Relaxed point defects in BaSn3O4 (P-62c)

Each is one defect in a periodic cell, named by the atoms that it adds and removes. Nearby atoms may have rearranged, and its site needn't be the most stable one. Unless it was free, the lattice is the bulk crystal's, which may come from another functional.

One interstitial Li atom (Ba6LiO24Sn18, charge -1), loosely relaxed in r2SCAN:
49
Lattice="7.7064 0 -6.069 -3.8532 6.6739 -6.069 3.8532 6.6739 6.069" pbc="T T T"
Sn 1.95 5.496 -7.612
Sn 5.845 5.512 -7.61
Sn 3.748 8.933 -7.521
O 6.248 2.511 -6.091
O 2.492 4.147 -6.123
O -0.913 6.675 -6.068
O 2.298 9.152 -6.056
O 6.496 6.62 -6.01
O 6.297 10.934 -5.966
Sn 5.749 1.201 -4.566
Sn 3.912 4.339 -4.589
Ba 0.132 4.493 -4.565
Ba 7.652 4.506 -4.556
O 7.953 9.261 -4.572
Li 6.163 9.602 -4.558
Ba 3.686 11.187 -4.556
Sn 7.83 11.391 -4.567
O 3.826 2.123 -4.541
Sn 5.093 7.289 -4.534
Sn -1.857 7.75 -4.536
Sn 1.801 7.814 -4.524
O -0.086 8.923 -4.523
O 2.465 4.189 -3.067
O 6.517 6.59 -3.09
O 6.347 10.935 -3.137
O 6.269 2.496 -3.028
O -0.953 6.689 -2.993
O 2.302 9.184 -3.029
Ba 7.667 8.841 -1.671
Sn 3.812 8.964 -1.632
O 3.906 11.136 -1.616
Ba 3.836 2.214 -1.528
Sn -0.011 2.338 -1.491
O 0.038 4.48 -1.473
Sn 1.953 5.498 -1.533
Sn 5.769 5.515 -1.515
Sn 9.53 5.464 -1.479
Sn 2.051 12.214 -1.483
O 7.667 4.429 -1.432
Ba -0.071 8.842 -1.389
O 2.388 4.164 -0.001
O 6.683 6.651 -0.032
O 2.542 9.291 -0.033
Sn 5.845 7.774 1.497
Sn 1.916 8.039 1.486
Sn 3.729 4.347 1.568
O 6.693 6.641 3.021
O 2.52 9.28 3.029
O 2.345 4.12 3.105

One interstitial Li atom (Ba6LiO24Sn18, charge -3), loosely relaxed in r2SCAN:
49
Lattice="7.7064 0 -6.069 -3.8532 6.6739 -6.069 3.8532 6.6739 6.069" pbc="T T T"
Sn 4.039 7.658 -8.201
Sn 5.996 5.418 -7.566
Sn 1.946 5.669 -7.612
Li 4.095 9.828 -6.764
O 6.243 2.482 -6.065
O 2.436 4.311 -6.07
O 6.845 6.527 -6.001
O -0.865 6.604 -5.959
O 5.948 10.767 -6.029
O 2.445 9.566 -5.812
Sn 5.683 1.079 -4.619
O 3.839 2.291 -4.583
Sn 3.84 4.436 -4.552
Sn 5.814 7.719 -4.619
Sn 2.015 8.013 -4.579
O 7.616 8.908 -4.637
Sn 7.509 11.081 -4.607
Ba 0.052 4.454 -4.545
Sn -1.859 7.772 -4.525
O 0.023 8.911 -4.47
Ba 7.764 4.257 -4.396
Ba 3.763 11.286 -4.281
O 6.328 2.244 -3.063
O 2.486 4.145 -3.011
O -0.794 6.546 -3.034
O 6.715 6.887 -2.961
O 6.242 10.839 -2.978
O 2.322 9.193 -2.893
O 7.734 4.705 -1.692
Sn -0.052 2.181 -1.495
O 0.139 4.325 -1.483
Sn 1.946 5.439 -1.472
Sn 9.618 5.541 -1.483
Sn 5.926 5.656 -1.492
Ba -0.052 8.836 -1.538
Ba 7.657 9.002 -1.495
O 3.754 11.1 -1.462
Ba 4.059 2.252 -1.445
Sn 3.746 9.005 -1.426
Sn 1.978 12.315 -1.398
O 2.509 4.148 0.041
O 6.742 6.719 0.102
O 2.34 9.208 0.079
Sn 3.878 4.375 1.575
Sn 1.793 7.891 1.566
Sn 5.843 7.885 1.578
O 2.482 4.201 3.097
O 6.676 6.821 3.146
O 2.326 9.21 3.076

One interstitial Li atom (Ba6LiO24Sn18, charge -2, atomic moments summing to 0.5 μB), loosely relaxed in r2SCAN:
49
Lattice="7.7064 0 -6.069 -3.8532 6.6739 -6.069 3.8532 6.6739 6.069" pbc="T T T"
Sn 3.97 7.619 -8.356
Sn 1.851 5.577 -7.573
Sn 6.002 5.458 -7.529
Li 4.104 9.766 -6.812
O 6.262 2.494 -6.063
O 2.399 4.267 -6.05
O 6.887 6.538 -5.981
O -0.862 6.653 -5.969
O 5.959 10.76 -6.029
O 2.474 9.496 -5.847
Sn 5.641 1.093 -4.662
O 3.827 2.3 -4.602
Sn 5.838 7.726 -4.61
Sn 2.044 7.993 -4.561
O 7.633 8.914 -4.602
Sn 7.486 11.088 -4.583
Sn 3.822 4.432 -4.544
Ba 0.027 4.46 -4.504
Sn -1.772 7.798 -4.504
O 0.064 8.91 -4.459
Ba 7.761 4.264 -4.38
Ba 3.75 11.266 -4.34
O 6.286 2.254 -3.084
O 2.486 4.141 -2.993
O -0.817 6.589 -3.012
O 6.714 6.868 -2.961
O 6.179 10.814 -2.973
O 2.346 9.219 -2.898
O 7.721 4.681 -1.683
Sn -0.057 2.21 -1.499
O 0.123 4.352 -1.503
Sn 1.957 5.439 -1.455
Sn 9.603 5.53 -1.476
Sn 5.915 5.651 -1.492
Ba -0.031 8.85 -1.509
Ba 7.658 8.992 -1.51
O 3.782 11.139 -1.464
Ba 4.088 2.261 -1.443
Sn 3.756 9.009 -1.425
Sn 1.99 12.356 -1.414
O 2.493 4.128 0.055
O 6.727 6.73 0.089
O 2.361 9.226 0.081
Sn 3.86 4.381 1.589
Sn 1.813 7.901 1.57
Sn 5.852 7.882 1.585
O 2.481 4.184 3.113
O 6.737 6.822 3.139
O 2.346 9.227 3.08

One interstitial Li atom (Ba6LiO24Sn18, atomic moments summing to 0.5 μB), relaxed in r2SCAN:
49
Lattice="7.7064 0 -6.069 -3.8532 6.6739 -6.069 3.8532 6.6739 6.069" pbc="T T T"
Sn 1.939 5.474 -7.63
Sn 5.877 5.492 -7.641
Sn 3.738 8.967 -7.545
O 6.23 2.543 -6.086
O 2.462 4.124 -6.131
O -0.9 6.681 -6.058
O 2.309 9.205 -6.059
O 6.553 6.587 -6.027
O 6.276 10.896 -5.97
Sn 5.757 1.218 -4.565
Sn 3.852 4.297 -4.597
Ba 0.108 4.488 -4.565
Ba 7.705 4.477 -4.554
Sn 5.185 7.182 -4.558
O 7.904 9.207 -4.572
Li 6.12 9.571 -4.563
Sn 7.809 11.337 -4.564
O 3.836 2.157 -4.549
Sn -1.842 7.752 -4.529
Sn 1.81 7.881 -4.527
O -0.064 8.925 -4.524
Ba 3.679 11.23 -4.546
O 2.452 4.172 -3.063
O 6.558 6.571 -3.089
O 6.307 10.884 -3.14
O 6.245 2.544 -3.038
O -0.918 6.678 -3.008
O 2.315 9.234 -3.028
Ba 7.673 8.835 -1.658
Sn 3.79 9.004 -1.593
O 3.891 11.158 -1.606
Ba 3.825 2.223 -1.514
Sn -0.034 2.319 -1.495
O 0.048 4.463 -1.491
Sn 1.943 5.48 -1.521
Sn 5.801 5.514 -1.492
Sn 9.553 5.464 -1.474
Sn 2.035 12.25 -1.482
O 7.676 4.444 -1.436
Ba -0.054 8.858 -1.403
O 2.395 4.157 0.01
O 6.691 6.676 -0.023
O 2.502 9.3 -0.02
Sn 5.835 7.796 1.503
Sn 1.901 8.024 1.495
Sn 3.746 4.364 1.571
O 6.697 6.678 3.027
O 2.489 9.279 3.034
O 2.361 4.123 3.104

One interstitial Li atom (Ba12LiO48Sn36, charge +1), relaxed in r2SCAN:
97
Lattice="-11.5596 -6.6739 0 0 -13.3479 0 -7.7064 0 12.138" pbc="T T T"
Ba -11.565 -15.55 1.515
Sn -7.784 -15.637 1.512
Sn -5.681 -12.269 1.511
Sn -9.644 -12.135 1.512
Sn -2.009 -12.079 1.543
O -11.552 -11.145 1.516
O -3.868 -11.114 1.516
Sn -11.652 -9.052 1.541
Sn -3.937 -8.958 1.518
Ba -7.681 -8.9 1.515
Sn -9.449 -5.566 1.537
Sn -1.828 -5.603 1.517
Sn -5.783 -5.458 1.519
O -7.683 -4.437 1.517
Ba -3.864 -2.238 1.515
O -13.061 -17.446 3.04
O -9.181 -15.905 3.021
O -12.474 -13.358 3.03
O -4.752 -13.348 3.019
O -9.181 -10.791 3.022
O -13.036 -9.263 3.04
O -5.327 -9.212 3.033
O -8.574 -6.662 3.036
O -5.311 -4.126 3.033
Sn -11.643 -17.716 4.542
O -11.563 -15.577 4.546
Sn -9.668 -14.571 4.543
Sn -5.663 -14.433 4.542
Sn -7.781 -11.036 4.542
O -7.707 -8.893 4.546
Sn -13.511 -7.902 4.543
Sn -9.517 -7.749 4.541
O -3.846 -2.224 4.546
Sn -13.382 -14.438 4.552
Ba -11.554 -11.148 4.562
Ba -3.868 -11.109 4.563
Sn -5.811 -7.884 4.554
Ba -7.679 -4.438 4.562
Sn -3.919 -4.37 4.554
O -13.033 -17.477 6.06
O -9.179 -15.902 6.058
O -12.469 -13.355 6.071
O -4.758 -13.346 6.059
O -9.175 -10.797 6.058
O -13.025 -9.229 6.061
O -5.331 -9.219 6.073
O -8.615 -6.667 6.06
O -5.315 -4.122 6.072
O -15.411 -17.796 7.579
Sn -15.494 -15.652 7.59
Ba -11.578 -15.584 7.564
Sn -13.371 -12.264 7.589
Sn -5.662 -12.264 7.578
Sn -9.656 -12.121 7.578
O -11.552 -11.127 7.578
Sn -11.625 -8.981 7.574
Ba -15.388 -8.905 7.565
Ba -7.707 -8.871 7.565
Sn -9.525 -5.576 7.573
Sn -13.519 -5.464 7.574
Sn -5.803 -5.45 7.59
O -7.7 -4.446 7.579
Sn -7.79 -2.308 7.578
O -13.035 -17.486 9.098
O -16.89 -15.904 9.11
O -12.456 -13.352 9.107
O -16.885 -10.789 9.111
O -9.188 -10.762 9.085
O -13.016 -9.223 9.098
O -16.281 -6.682 9.082
O -8.62 -6.663 9.095
O -9.203 -2.579 9.084
Ba -15.386 -17.787 10.611
O -11.577 -15.585 10.609
Sn -17.358 -14.559 10.619
Sn -9.717 -14.623 10.583
Sn -13.387 -14.425 10.616
Sn -15.486 -11.055 10.618
Ba -11.57 -11.11 10.611
Sn -7.801 -10.968 10.582
O -15.392 -8.907 10.609
O -7.707 -8.876 10.61
Sn -13.491 -7.889 10.61
Sn -17.152 -7.772 10.585
Sn -9.538 -7.739 10.608
Ba -7.703 -4.47 10.612
Sn -11.641 -4.392 10.609
O -16.889 -15.904 12.135
O -12.46 -13.35 12.134
Li -7.714 -13.349 12.13
O -16.882 -10.791 12.134
O -9.181 -10.793 12.131
O -13.027 -9.219 12.133
O -16.297 -6.67 12.131
O -8.621 -6.674 12.133
O -13.023 -4.132 12.132
O -9.182 -2.563 12.131
